Relaxed surfaces of CdSnAg2O4 (C2/m)

Miller indices refer to the conventional cell with roughly a = 12.7 Å, b = 3.3 Å, c = 5.7 Å, beta = 98.6°. A slab's termination, or an adsorbate's site, needn't be the most stable one. Unless it was free, the lattice is the bulk crystal's, which may come from another functional.

A (111) slab (8 Ag, 4 Cd, 16 O and 4 Sn atoms), relaxed in r2SCAN:
32
Lattice="6.5757 0 0 0.0194 6.6961 0 0 0 23.9025" pbc="T T F"
O 0.468 6.374 7.261
O 0.634 3.387 7.455
Cd 6.067 1.544 7.829
Ag 2.613 3.408 7.956
Sn 5.997 4.867 8.035
Ag 2.458 6.355 8.012
O 4.66 3.338 8.219
O 4.527 6.351 8.535
O 6.213 1.314 10.082
O 6.34 4.971 10.062
Cd 4.921 3.106 10.542
Ag 1.767 4.942 10.645
Sn 4.98 6.488 10.592
Ag 1.629 1.307 10.663
O 3.771 4.938 11.127
O 3.637 1.279 11.252
O 5.523 6.572 12.651
O 5.389 2.913 12.776
Ag 0.956 6.545 13.239
Sn 4.18 1.363 13.31
Ag 0.817 2.909 13.258
Cd 4.239 4.745 13.36
O 2.82 2.881 13.841
O 2.947 6.537 13.82
O 4.632 1.5 15.367
O 4.5 4.513 15.684
Ag 0.126 1.496 15.891
Sn 3.163 2.985 15.867
Ag 6.547 4.444 15.947
Cd 3.093 6.307 16.073
O 1.95 4.464 16.447
O 2.116 1.477 16.641
